Relaxed point defects in BaMg2N2 (P-3m1)

Each is one defect in a periodic cell, named by the atoms that it adds and removes. Nearby atoms may have rearranged, and its site needn't be the most stable one. Unless it was free, the lattice is the bulk crystal's, which may come from another functional.

Ba in place of one N atom (Ba13Mg24N23, charge +4, atomic moments summing to 0.4 μB), relaxed in r2SCAN:
60
Lattice="7.3584 0 -6.701 -3.6792 6.3725 -6.701 3.6792 6.3725 6.701" pbc="T T T"
Ba 4.705 8.246 -9.7
Mg 3.649 4.31 -9.296
Mg 1.35 7.287 -9.196
N 5.561 5.25 -8.799
N 1.874 5.317 -8.714
Ba 5.507 3.244 -7.121
Ba 1.824 3.222 -6.72
Ba 3.727 6.369 -6.736
Ba 0.074 6.274 -6.64
Ba 7.325 0.137 -6.468
Ba 5.647 9.63 -6.535
Ba 7.345 6.255 -6.214
N -1.537 7.248 -4.952
N 0.077 4.128 -4.723
N 2.019 7.413 -4.739
N 5.544 7.54 -4.683
N 7.338 10.649 -4.741
N 3.692 10.662 -4.733
N 3.769 4.18 -4.578
N 5.297 1.127 -4.544
N 7.261 4.306 -4.464
Mg 5.685 3.08 -4.182
Mg -1.767 5.16 -4.23
Mg 1.878 5.319 -4.202
Mg 0.222 8.473 -4.232
Mg 3.76 8.583 -4.211
Mg 3.269 2.152 -4.08
Mg 7.433 8.535 -4.105
Mg 5.497 11.698 -4.132
Mg 5.163 5.62 -4.04
Mg 0.178 3.964 -2.616
Mg 2.107 7.504 -2.556
Mg 7.247 4.946 -2.516
Mg 9.201 7.325 -2.494
Mg 0.053 10.572 -2.471
Mg 3.671 10.637 -2.528
Mg 1.685 0.939 -2.408
Mg 3.517 4.259 -2.407
Mg -0.235 6.483 -2.418
Mg 5.548 7.603 -2.445
N 1.643 5.421 -2.085
N 0.134 8.44 -2.076
N -0.065 2.014 -1.976
N 7.4 8.526 -1.984
N 3.763 8.586 -1.957
N 1.837 11.62 -1.96
N 3.447 2.176 -1.93
N 9.199 5.217 -1.946
N 5.348 5.434 -1.934
Ba 1.829 9.53 -0.087
Ba 3.628 6.386 0.038
Ba 5.48 3.313 0.056
Ba 1.758 3.086 0.167
Ba 7.354 6.498 0.248
N 3.663 4.164 2.001
N 5.386 7.341 1.992
N 1.796 7.334 2.051
Mg 3.61 8.36 2.497
Mg 1.955 5.229 2.614
Mg 5.484 5.282 2.57

Ba in place of one N atom (Ba13Mg24N23, charge +2, atomic moments summing to 0.5 μB), loosely relaxed in r2SCAN:
60
Lattice="7.3584 0 -6.701 -3.6792 6.3725 -6.701 3.6792 6.3725 6.701" pbc="T T T"
Ba 3.654 6.47 -13.22
Ba 4.583 7.951 -9.642
Mg 3.663 4.328 -9.282
Mg 1.297 7.253 -9.233
N 1.856 5.302 -8.772
N 5.595 5.25 -8.807
Ba 5.492 3.265 -7.062
Ba 1.835 3.271 -6.743
Ba 3.652 6.432 -6.719
Ba 5.659 9.575 -6.723
Ba 0.116 6.251 -6.649
Ba 7.276 6.352 -6.243
N -1.484 7.256 -4.944
N 0.11 4.129 -4.694
N 2.019 7.438 -4.708
N 3.678 10.68 -4.71
N 7.383 10.67 -4.714
N 5.313 1.12 -4.579
N 5.568 7.555 -4.616
N 3.81 4.178 -4.546
N 7.242 4.348 -4.477
Mg -1.734 5.12 -4.237
Mg 1.915 5.32 -4.205
Mg 0.191 8.504 -4.22
Mg 3.792 8.614 -4.243
Mg 5.51 11.642 -4.174
Mg 3.263 2.174 -4.107
Mg 5.715 3.061 -4.138
Mg 7.41 8.575 -4.104
Mg 5.234 5.609 -4.025
Mg 0.205 3.968 -2.585
Mg 2.127 7.529 -2.57
Mg -0.196 6.487 -2.453
Mg 9.177 7.359 -2.49
Mg 0.039 10.607 -2.502
Mg 3.671 10.643 -2.535
Mg 1.692 0.959 -2.409
Mg 3.536 4.265 -2.398
Mg 7.261 4.79 -2.441
Mg 5.548 7.603 -2.434
N 1.663 5.436 -2.086
N 0.137 8.452 -2.08
N -0.072 2.027 -1.961
N 3.419 2.178 -1.962
N 9.222 5.283 -1.952
N 3.758 8.6 -1.954
N 7.398 8.564 -1.963
N 1.83 11.636 -1.968
N 5.353 5.443 -1.912
Ba 1.832 9.526 -0.087
Ba 5.434 3.22 0.017
Ba 3.614 6.378 0.047
Ba 7.34 6.425 0.243
Ba 1.724 3.055 0.255
N 3.643 4.207 2.015
N 5.379 7.349 2.001
N 1.789 7.371 2.052
Mg 3.609 8.379 2.501
Mg 1.899 5.259 2.618
Mg 5.483 5.285 2.555

Mg in place of one N atom (Ba12Mg25N23, charge +3), loosely relaxed in r2SCAN:
60
Lattice="7.3584 0 -6.701 -3.6792 6.3725 -6.701 3.6792 6.3725 6.701" pbc="T T T"
Mg 1.619 7.435 -9.258
Mg 5.149 7.651 -9.281
Mg 3.621 4.38 -9.199
N 5.533 5.415 -8.768
N 1.802 5.405 -8.667
Ba 5.419 3.267 -6.757
Ba -0.063 6.406 -6.683
Ba 1.794 9.606 -6.573
Ba 5.575 9.643 -6.572
Ba 3.629 6.389 -6.51
Ba 7.312 6.414 -6.202
N 5.399 1.139 -4.712
N -0.1 4.257 -4.718
N 3.592 4.314 -4.69
N -1.968 7.516 -4.712
N 1.798 7.466 -4.716
N 3.676 10.666 -4.717
N 7.296 10.663 -4.688
N 7.273 4.311 -4.644
N 5.499 7.479 -4.645
Mg 7.157 2.229 -4.306
Mg 3.565 2.207 -4.18
Mg 1.758 5.301 -4.173
Mg -1.958 5.37 -4.209
Mg -0.106 8.541 -4.203
Mg 3.777 8.618 -4.154
Mg 5.494 11.751 -4.157
Mg 5.379 5.301 -4.069
Mg 7.355 8.622 -4.041
Mg -0.116 3.964 -2.624
Mg 2.021 7.634 -2.606
Mg 1.806 1.053 -2.518
Mg 3.58 4.259 -2.501
Mg 7.306 4.446 -2.519
Mg 9.128 7.404 -2.493
Mg 5.525 7.467 -2.487
Mg 0.003 10.571 -2.501
Mg 3.652 10.695 -2.512
Mg -0.086 6.402 -2.369
N 1.654 5.393 -2.051
N -0.068 8.405 -2.066
N -0.055 2.032 -1.974
N 3.576 2.177 -1.968
N 9.175 5.269 -1.954
N 3.721 8.584 -1.975
N 1.799 11.665 -1.964
N 5.425 5.343 -1.937
N 7.351 8.575 -1.926
Ba 10.992 6.402 -0.068
Ba 1.74 3.257 -0.015
Ba 3.598 6.367 -0.04
Ba 5.448 9.582 -0.03
Ba 7.307 6.411 0.113
Ba 1.823 9.567 0.063
N 3.661 4.244 1.985
N 5.462 7.424 1.987
N 1.782 7.421 2.055
Mg 3.634 8.346 2.51
Mg 1.9 5.271 2.602
Mg 5.466 5.329 2.558

Mg in place of one N atom (Ba12Mg25N23, charge -1), loosely relaxed in r2SCAN:
60
Lattice="7.3584 0 -6.701 -3.6792 6.3725 -6.701 3.6792 6.3725 6.701" pbc="T T T"
Mg 1.495 7.253 -9.298
Mg 3.707 4.25 -9.184
Mg 5.904 7.161 -9.248
N 1.799 5.233 -8.698
N 5.581 5.177 -8.712
Mg 3.817 8.585 -8.332
Ba 5.501 3.158 -6.725
Ba -0.049 6.382 -6.653
Ba 5.809 9.703 -6.667
Ba 7.22 6.441 -6.575
Ba 3.513 6.261 -6.531
Ba 1.703 9.513 -6.542
N 5.502 1.04 -4.714
N 0.003 4.235 -4.708
N 3.668 4.249 -4.69
N 7.348 4.279 -4.676
N -1.812 7.414 -4.652
N 1.865 7.444 -4.688
N 5.562 7.437 -4.622
N 7.379 10.601 -4.622
N 3.681 10.656 -4.627
Mg 7.352 2.122 -4.293
Mg 3.591 2.169 -4.22
Mg -1.859 5.2 -4.178
Mg 5.428 5.334 -4.165
Mg 3.747 8.538 -4.215
Mg 0.005 8.561 -4.169
Mg 1.795 5.285 -4.134
Mg 7.369 8.498 -4.108
Mg 5.549 11.592 -4.142
Mg 7.34 4.718 -2.567
Mg 1.795 1.055 -2.535
Mg 0.01 4.202 -2.512
Mg 3.682 4.244 -2.522
Mg 9.219 7.449 -2.524
Mg 1.883 7.451 -2.546
Mg 5.505 7.456 -2.502
Mg 3.646 10.604 -2.511
Mg 0.048 10.667 -2.538
N 9.28 5.383 -2.058
N -0.004 2.104 -1.999
N 3.56 2.126 -2.048
N 1.831 5.297 -1.982
N 5.427 5.392 -2.025
N 0.085 8.533 -2.042
N 3.671 8.507 -1.973
N 1.849 11.705 -1.97
N 7.366 8.498 -1.943
Ba 1.872 3.218 -0.088
Ba 5.527 9.557 -0.061
Ba 3.67 6.36 -0.039
Ba 11.014 6.368 -0.001
Ba 1.845 9.524 0.005
Ba 7.359 6.204 0.108
N 3.714 4.288 2.006
N 5.497 7.424 1.981
N 1.844 7.458 1.986
Mg 1.919 5.334 2.489
Mg 3.681 8.49 2.515
Mg 5.536 5.336 2.553

Mg in place of one N atom (Ba12Mg25N23, charge -3), loosely relaxed in r2SCAN:
60
Lattice="7.3584 0 -6.701 -3.6792 6.3725 -6.701 3.6792 6.3725 6.701" pbc="T T T"
Mg 1.488 7.237 -9.251
Mg 3.725 4.209 -9.212
Mg 5.88 7.221 -9.241
N 1.815 5.186 -8.727
N 5.582 5.178 -8.743
Mg 3.694 8.514 -8.214
Ba 5.554 3.127 -6.706
Ba 3.624 6.144 -6.652
Ba 5.728 9.694 -6.679
Ba 0.128 6.447 -6.596
Ba 7.233 6.453 -6.597
N 5.509 1.036 -4.67
N 0.018 4.233 -4.711
N 7.337 4.29 -4.674
N -1.784 7.413 -4.666
N 3.667 4.218 -4.649
N 1.833 7.418 -4.649
N 5.555 7.433 -4.644
N 7.397 10.602 -4.64
N 3.677 10.664 -4.63
Mg 3.683 8.51 -4.308
Mg 7.381 2.124 -4.241
Mg 3.603 2.158 -4.199
Mg -1.831 5.229 -4.185
Mg 1.826 5.3 -4.15
Mg 5.424 5.319 -4.159
Mg 0.046 8.576 -4.158
Mg 7.365 8.489 -4.139
Mg 5.562 11.595 -4.148
Mg 1.8 1.055 -2.522
Mg 0.025 4.213 -2.513
Mg 3.635 4.244 -2.52
Mg 7.349 4.668 -2.548
Mg 1.886 7.446 -2.534
Mg 5.489 7.47 -2.527
Mg 9.21 7.464 -2.522
Mg 3.658 10.584 -2.522
Mg 0.024 10.671 -2.51
N 3.541 2.131 -2.054
N 9.266 5.417 -2.05
N -0.009 2.114 -2.021
N 1.824 5.313 -1.986
N 5.413 5.399 -2.044
N 0.122 8.536 -2.033
N 3.675 8.495 -1.976
N 7.363 8.488 -1.974
N 1.853 11.706 -1.966
Ba 3.659 6.369 -0.051
Ba 0.006 0.014 0.008
Ba 1.837 3.17 -0.029
Ba 5.286 3.289 0.043
Ba 1.847 9.576 -0.019
Ba 5.502 9.575 -0.049
Ba 7.373 6.202 0.11
N 5.5 7.418 1.99
N 1.839 7.46 1.983
N 3.685 4.305 2.072
Mg 1.907 5.348 2.504
Mg 3.681 8.491 2.502
Mg 5.52 5.33 2.564

Mg in place of one N atom (Ba12Mg25N23, charge +4, atomic moments summing to 0.3 μB), relaxed in r2SCAN:
60
Lattice="7.3584 0 -6.701 -3.6792 6.3725 -6.701 3.6792 6.3725 6.701" pbc="T T T"
Mg 1.485 7.375 -9.273
Mg 5.23 7.59 -9.305
Mg 3.615 4.378 -9.2
N 5.533 5.435 -8.773
N 1.803 5.409 -8.662
Ba 5.416 3.272 -6.797
Ba -0.094 6.396 -6.655
Ba 1.791 9.61 -6.56
Ba 5.594 9.634 -6.563
Ba 3.616 6.388 -6.49
Ba 7.314 6.375 -6.164
N 5.395 1.15 -4.662
N -0.108 4.26 -4.727
N 3.583 4.329 -4.699
N -2.004 7.527 -4.691
N 1.786 7.462 -4.729
N 3.684 10.673 -4.722
N 7.292 10.654 -4.693
N 7.276 4.301 -4.589
N 5.503 7.475 -4.648
Mg 7.152 2.231 -4.335
Mg 3.544 2.249 -4.187
Mg 1.752 5.298 -4.179
Mg -1.963 5.353 -4.216
Mg -0.104 8.535 -4.207
Mg 3.796 8.63 -4.153
Mg 5.511 11.736 -4.163
Mg 5.356 5.297 -4.071
Mg 7.361 8.618 -4.043
Mg -0.116 3.957 -2.646
Mg 2.035 7.631 -2.626
Mg 1.803 1.055 -2.53
Mg 3.578 4.278 -2.494
Mg 7.309 4.603 -2.523
Mg 9.131 7.404 -2.498
Mg 5.528 7.471 -2.483
Mg 0.019 10.556 -2.5
Mg 3.646 10.7 -2.51
Mg -0.047 6.38 -2.313
N -0.087 8.387 -2.069
N -0.06 2.037 -1.976
N 3.56 2.192 -1.964
N 9.194 5.268 -1.952
N 1.673 5.378 -2.048
N 3.724 8.589 -1.984
N 1.798 11.669 -1.962
N 5.428 5.352 -1.933
N 7.356 8.58 -1.925
Ba 1.748 3.256 -0.054
Ba 3.61 6.378 -0.041
Ba 5.432 9.587 -0.037
Ba 1.825 9.543 0.058
Ba 7.324 6.446 0.162
N 3.682 4.231 1.979
N 5.465 7.433 1.983
N 1.786 7.408 2.052
Mg 3.632 8.34 2.498
Mg 1.935 5.256 2.598
Mg 5.468 5.333 2.56
Ba 3.634 6.385 6.604

Mg in place of one N atom (Ba12Mg25N23, charge -2, atomic moments summing to 0.4 μB), loosely relaxed in r2SCAN:
60
Lattice="7.3584 0 -6.701 -3.6792 6.3725 -6.701 3.6792 6.3725 6.701" pbc="T T T"
Mg 1.482 7.24 -9.269
Mg 5.881 7.21 -9.252
Mg 3.72 4.226 -9.201
N 1.815 5.212 -8.711
N 5.583 5.187 -8.727
Mg 3.727 8.531 -8.251
Ba 7.348 0.009 -6.7
Ba 5.532 3.131 -6.702
Ba 5.753 9.692 -6.688
Ba 3.573 6.179 -6.595
Ba 0.037 6.409 -6.625
Ba 7.232 6.462 -6.598
N 5.509 1.045 -4.682
N 0.016 4.236 -4.711
N 3.662 4.226 -4.663
N 7.34 4.293 -4.696
N -1.784 7.415 -4.678
N 1.848 7.427 -4.666
N 5.557 7.432 -4.636
N 7.392 10.606 -4.636
N 3.681 10.662 -4.627
Mg 7.383 2.13 -4.251
Mg 3.707 8.52 -4.28
Mg 3.599 2.161 -4.204
Mg -1.839 5.219 -4.182
Mg 5.426 5.324 -4.161
Mg 0.047 8.568 -4.162
Mg 1.813 5.299 -4.141
Mg 7.363 8.496 -4.13
Mg 5.562 11.594 -4.146
Mg 7.351 4.673 -2.564
Mg 1.795 1.059 -2.525
Mg 0.017 4.21 -2.512
Mg 3.655 4.244 -2.524
Mg 1.892 7.445 -2.534
Mg 5.493 7.463 -2.52
Mg 9.212 7.459 -2.522
Mg 3.659 10.589 -2.518
Mg 0.032 10.67 -2.526
N 9.271 5.405 -2.054
N -0.008 2.112 -2.011
N 3.551 2.129 -2.045
N 1.829 5.299 -1.978
N 5.426 5.393 -2.037
N 0.112 8.532 -2.036
N 3.679 8.5 -1.964
N 7.363 8.495 -1.96
N 1.856 11.705 -1.967
Ba 5.519 9.547 -0.054
Ba 1.84 3.191 -0.04
Ba 3.663 6.367 -0.036
Ba 1.84 9.544 -0.008
Ba 5.322 3.254 0.079
Ba 7.363 6.198 0.11
N 3.691 4.297 2.047
N 5.497 7.423 1.987
N 1.841 7.46 1.984
Mg 1.91 5.347 2.5
Mg 3.677 8.493 2.507
Mg 5.529 5.331 2.563
